Relaxed structures: PdAu3Sn6

Biaxial strain was applied to PdAu3Sn6 in the (0001) plane. Positive strain is tensile. The atoms and the rest of the lattice relaxed, so that the only stress is the imposed one.

PdAu3Sn6 (P3m1), -0.8% biaxial strain in the (0001) plane, relaxed in r2SCAN (VASP):
{"group": "P3m1", "cell": {"a": 4.514, "c": 13.303}, "sites": [["Au", "1a", 0, 0, 0.2108], ["Au", "1b", "1/3", "2/3", 0.5024], ["Au", "1b", "1/3", "2/3", 0.7178], ["Pd", "1a", 0, 0, 0], ["Sn", "1a", 0, 0, 0.4287], ["Sn", "1a", 0, 0, 0.7948], ["Sn", "1b", "1/3", "2/3", 0.2843], ["Sn", "1b", "1/3", "2/3", 0.9376], ["Sn", "1c", "2/3", "1/3", 0.096], ["Sn", "1c", "2/3", "1/3", 0.6125]]}

PdAu3Sn6 (P3m1), -0.8% biaxial strain in the (0001) plane, relaxed in PBEsol (Quantum ESPRESSO):
{"group": "P3m1", "cell": {"a": 4.484, "c": 13.169}, "sites": [["Au", "1a", 0, 0, 0.2105], ["Au", "1b", "1/3", "2/3", 0.5028], ["Au", "1b", "1/3", "2/3", 0.7172], ["Pd", "1a", 0, 0, 0.0005], ["Sn", "1a", 0, 0, 0.4291], ["Sn", "1a", 0, 0, 0.7941], ["Sn", "1b", "1/3", "2/3", 0.2836], ["Sn", "1b", "1/3", "2/3", 0.9378], ["Sn", "1c", "2/3", "1/3", 0.0972], ["Sn", "1c", "2/3", "1/3", 0.6121]]}

PdAu3Sn6 (P3m1), -1.6% biaxial strain in the (0001) plane, relaxed in r2SCAN (VASP):
{"group": "P3m1", "cell": {"a": 4.478, "c": 13.425}, "sites": [["Au", "1a", 0, 0, 0.2096], ["Au", "1b", "1/3", "2/3", 0.5033], ["Au", "1b", "1/3", "2/3", 0.7175], ["Pd", "1a", 0, 0, 0], ["Sn", "1a", 0, 0, 0.4276], ["Sn", "1a", 0, 0, 0.7957], ["Sn", "1b", "1/3", "2/3", 0.2852], ["Sn", "1b", "1/3", "2/3", 0.937], ["Sn", "1c", "2/3", "1/3", 0.0968], ["Sn", "1c", "2/3", "1/3", 0.612]]}

PdAu3Sn6 (P3m1), -1.6% biaxial strain in the (0001) plane, relaxed in PBEsol (Quantum ESPRESSO):
{"group": "P3m1", "cell": {"a": 4.447, "c": 13.296}, "sites": [["Au", "1a", 0, 0, 0.2093], ["Au", "1b", "1/3", "2/3", 0.5037], ["Au", "1b", "1/3", "2/3", 0.7169], ["Pd", "1a", 0, 0, 0.0005], ["Sn", "1a", 0, 0, 0.4281], ["Sn", "1a", 0, 0, 0.7951], ["Sn", "1b", "1/3", "2/3", 0.2847], ["Sn", "1b", "1/3", "2/3", 0.9371], ["Sn", "1c", "2/3", "1/3", 0.0978], ["Sn", "1c", "2/3", "1/3", 0.6117]]}

PdAu3Sn6 (P3m1), -2.4% biaxial strain in the (0001) plane, relaxed in r2SCAN (VASP):
{"group": "P3m1", "cell": {"a": 4.441, "c": 13.567}, "sites": [["Au", "1a", 0, 0, 0.208], ["Au", "1b", "1/3", "2/3", 0.5046], ["Au", "1b", "1/3", "2/3", 0.7172], ["Pd", "1a", 0, 0, 0.0001], ["Sn", "1a", 0, 0, 0.4265], ["Sn", "1a", 0, 0, 0.7968], ["Sn", "1b", "1/3", "2/3", 0.2863], ["Sn", "1b", "1/3", "2/3", 0.9363], ["Sn", "1c", "2/3", "1/3", 0.0975], ["Sn", "1c", "2/3", "1/3", 0.6117]]}

PdAu3Sn6 (P3m1), -2.4% biaxial strain in the (0001) plane, relaxed in PBEsol (Quantum ESPRESSO):
{"group": "P3m1", "cell": {"a": 4.411, "c": 13.434}, "sites": [["Au", "1a", 0, 0, 0.2079], ["Au", "1b", "1/3", "2/3", 0.5048], ["Au", "1b", "1/3", "2/3", 0.7166], ["Pd", "1a", 0, 0, 0.0006], ["Sn", "1a", 0, 0, 0.4269], ["Sn", "1a", 0, 0, 0.7962], ["Sn", "1b", "1/3", "2/3", 0.2857], ["Sn", "1b", "1/3", "2/3", 0.9364], ["Sn", "1c", "2/3", "1/3", 0.0984], ["Sn", "1c", "2/3", "1/3", 0.6114]]}

PdAu3Sn6 (P3m1), -2.4% biaxial strain in the (0001) plane, other dimensions held, relaxed in r2SCAN (VASP):
{"group": "P3m1", "cell": {"a": 4.441, "c": 13.187}, "sites": [["Au", "1a", 0, 0, 0.2104], ["Au", "1b", "1/3", "2/3", 0.5029], ["Au", "1b", "1/3", "2/3", 0.7174], ["Pd", "1a", 0, 0, 0.0003], ["Sn", "1a", 0, 0, 0.4279], ["Sn", "1a", 0, 0, 0.7949], ["Sn", "1b", "1/3", "2/3", 0.2849], ["Sn", "1b", "1/3", "2/3", 0.9368], ["Sn", "1c", "2/3", "1/3", 0.0971], ["Sn", "1c", "2/3", "1/3", 0.6121]]}

PdAu3Sn6 (P3m1), -2.4% biaxial strain in the (0001) plane, other dimensions held, relaxed in PBEsol (Quantum ESPRESSO):
{"group": "P3m1", "cell": {"a": 4.411, "c": 13.058}, "sites": [["Au", "1a", 0, 0, 0.2103], ["Au", "1b", "1/3", "2/3", 0.5031], ["Au", "1b", "1/3", "2/3", 0.7169], ["Pd", "1a", 0, 0, 0.0008], ["Sn", "1a", 0, 0, 0.4283], ["Sn", "1a", 0, 0, 0.7944], ["Sn", "1b", "1/3", "2/3", 0.2843], ["Sn", "1b", "1/3", "2/3", 0.9371], ["Sn", "1c", "2/3", "1/3", 0.0979], ["Sn", "1c", "2/3", "1/3", 0.6118]]}
